Relaxed surfaces of Pt6Cu5Ge (Cmmm)

Miller indices refer to the conventional cell with roughly a = 4.0 Å, b = 12.0 Å, c = 7.0 Å. A slab's termination, or an adsorbate's site, needn't be the most stable one. Unless it was free, the lattice is the bulk crystal's, which may come from another functional.

A (132) slab (25 Cu, 5 Ge and 30 Pt atoms), relaxed in r2SCAN:
60
Lattice="8.4326 0 0 -2.8043 8.9001 0 0 0 23.0517" pbc="T T F"
Cu 4.081 7.152 7.014
Cu 1.495 7.1 7.134
Pt -0.013 0.371 7.207
Pt 2.825 0.382 7.215
Cu 1.407 2.612 7.205
Cu 4.173 2.634 7.176
Cu 7.064 2.659 7.179
Pt 0.003 4.918 7.173
Pt 2.817 4.865 7.246
Pt 5.606 4.998 7.234
Ge -1.342 7.11 7.165
Pt 5.623 0.486 7.279
Pt 5.609 3.07 9.322
Ge 4.22 5.3 9.313
Cu 1.32 5.37 9.29
Pt 2.827 7.517 9.344
Pt 5.615 7.456 9.281
Cu 1.373 0.856 9.373
Cu 4.202 0.868 9.386
Cu 7.06 0.852 9.393
Pt 0.007 3.079 9.375
Pt 2.8 3.12 9.433
Cu -1.334 5.267 9.386
Pt -0.007 7.559 9.372
Pt 2.81 5.736 11.446
Pt 2.794 1.34 11.539
Ge 1.397 3.585 11.526
Cu 6.934 3.638 11.467
Pt 0.001 5.83 11.513
Pt 5.596 5.817 11.5
Cu -1.46 8.049 11.503
Cu 1.451 8.021 11.548
Cu 4.211 8.035 11.526
Pt -0.015 1.435 11.606
Pt 5.631 1.353 11.551
Cu 4.293 3.533 11.585
Pt -0.005 4.05 13.619
Cu 4.129 1.903 13.666
Ge 7.007 1.87 13.738
Pt 2.787 4.091 13.676
Pt 5.618 4.101 13.729
Cu -1.408 6.302 13.666
Cu 1.421 6.314 13.678
Cu 4.167 6.318 13.659
Pt -0.003 8.511 13.68
Pt 5.596 8.553 13.708
Cu 1.474 1.8 13.762
Pt 2.808 8.614 13.77
Pt 5.621 2.173 15.818
Pt -0.023 2.305 15.806
Cu 1.387 4.558 15.847
Pt 5.604 6.684 15.773
Pt -0.031 6.788 15.836
Pt 2.807 6.799 15.845
Cu 1.3 0.07 15.918
Ge 4.137 0.06 15.887
Pt 2.791 2.252 15.879
Cu -1.378 4.536 15.876
Cu 4.163 4.511 15.873
Cu 7.146 0.018 16.038

A (001) slab (20 Cu, 4 Ge and 24 Pt atoms), relaxed in r2SCAN:
48
Lattice="6.2823 0 0 -2.5182 7.5458 0 0 0 28.0197" pbc="T T F"
Cu 1.922 0.718 7.337
Cu 3.101 3.055 7.337
Ge -1.889 5.659 7.418
Pt 6.221 0.053 8.779
Pt -1.198 3.72 8.779
Pt 2.434 5.04 8.793
Pt 0.071 6.278 8.793
Pt 3.823 1.219 8.889
Pt 1.2 2.554 8.889
Cu 1.852 0.604 10.517
Cu 3.171 3.169 10.517
Cu -1.889 5.659 10.507
Cu -0.63 1.886 10.58
Cu 0.589 4.42 10.578
Cu 1.916 6.899 10.578
Pt 3.77 1.261 12.262
Pt 1.253 2.512 12.262
Pt 2.537 5.027 12.277
Pt -0.032 6.292 12.277
Pt 5.016 3.777 12.374
Pt -2.511 7.542 12.374
Cu 1.988 0.668 14.021
Ge -0.63 1.886 13.991
Cu 3.035 3.104 14.021
Cu 0.729 4.441 13.999
Ge -1.889 5.659 14.029
Cu 1.776 6.877 13.999
Pt 6.275 0.004 15.646
Pt -1.252 3.769 15.646
Pt 3.796 1.254 15.743
Pt 1.228 2.519 15.743
Pt 2.511 5.034 15.758
Pt -0.006 6.284 15.758
Cu 1.848 0.647 17.441
Cu 3.175 3.126 17.441
Cu -1.889 5.659 17.44
Cu -0.63 1.886 17.513
Cu 0.593 4.377 17.502
Cu 1.912 6.942 17.502
Pt 2.564 4.992 19.13
Pt -0.059 6.327 19.13
Pt 3.693 1.267 19.227
Pt 1.331 2.505 19.227
Pt 4.962 3.826 19.241
Pt -2.457 7.493 19.241
Ge -0.63 1.886 20.602
Cu 0.663 4.49 20.683
Cu 1.842 6.828 20.683

A (010) slab (10 Cu, 2 Ge and 12 Pt atoms), relaxed in r2SCAN with the first 8 atoms held:
24
Lattice="3.9775 0 0 0 6.8999 0 0 0 24.1714" pbc="T T F"
Cu 1.989 3.45 10.978
Cu 1.989 0 11.102
Pt 0 1.714 11.097
Pt 0 5.186 11.097
Cu 0 0 13.069
Pt 1.989 1.804 13.069
Ge 0 3.45 13.069
Pt 1.989 5.096 13.069
Pt 0 1.883 7.148
Ge 1.989 3.45 7.09
Pt 0 5.017 7.148
Cu 1.989 0 7.157
Cu 0 0 9.005
Pt 1.989 1.714 9.094
Pt 1.989 5.186 9.094
Cu 0 3.45 9.222
Cu 1.989 0 14.96
Pt 0 1.769 15.025
Pt 0 5.131 15.025
Cu 1.989 3.45 15.234
Cu 0 0 16.985
Pt 1.989 1.607 16.957
Cu 0 3.45 17.033
Pt 1.989 5.293 16.957

A (112) slab (25 Cu, 5 Ge and 30 Pt atoms), relaxed in r2SCAN with the first 20 atoms held:
60
Lattice="6.2823 0 0 2.5182 10.2249 0 0 0 26.1822" pbc="T T F"
Cu 0.607 1.412 11.408
Pt 1.242 3.96 11.401
Cu 1.984 6.496 11.434
Pt 2.501 9.087 11.417
Pt 6.282 8.095 12.202
Cu 4.394 0.48 12.26
Pt 5.023 3.089 12.319
Ge 5.653 5.592 12.26
Pt 2.522 2.097 13.104
Cu 3.039 4.688 13.087
Pt 3.782 7.224 13.12
Cu 4.416 9.772 13.113
Pt 6.265 1.175 13.947
Cu 7.007 3.711 13.98
Pt 7.524 6.303 13.963
Cu 8.148 8.853 13.954
Pt 5.023 5.31 14.748
Ge 4.394 2.808 14.806
Cu 5.653 7.92 14.806
Pt 3.764 0.305 14.865
Ge 5.597 0.953 7.281
Pt 6.202 3.423 7.292
Cu 6.845 5.917 7.303
Pt 7.501 8.744 7.379
Cu 2.993 0.009 7.906
Cu 4.41 5.082 8.023
Pt 3.742 2.505 8.071
Pt 5.086 7.624 8.08
Pt 1.27 1.618 8.819
Cu 1.908 4.206 8.754
Pt 2.54 6.731 8.761
Cu 3.295 9.282 8.781
Pt 5.028 0.639 9.718
Ge 6.921 8.346 9.749
Cu 5.638 3.226 9.767
Pt 6.294 5.825 9.819
Cu 4.268 7.451 10.543
Pt 5.037 9.98 10.544
Cu 3.128 2.31 10.583
Pt 3.75 4.862 10.552
Cu 1.806 1.911 15.627
Cu 3.184 7.003 15.645
Pt 2.543 4.452 15.664
Pt 3.796 9.536 15.663
Pt 6.25 3.539 16.448
Cu 6.879 6.1 16.434
Cu 5.753 0.953 16.458
Pt 7.52 8.654 16.476
Pt 3.737 2.577 17.34
Cu 4.373 5.109 17.46
Pt 4.984 7.719 17.495
Ge 5.575 10.157 17.48
Pt 1.294 1.559 18.149
Pt 2.514 6.712 18.101
Cu 1.875 4.143 18.202
Cu 3.068 9.242 18.279
Pt 5.006 0.671 18.817
Cu 5.747 3.268 18.908
Pt 6.37 5.81 18.864
Cu 7.039 8.335 19.006
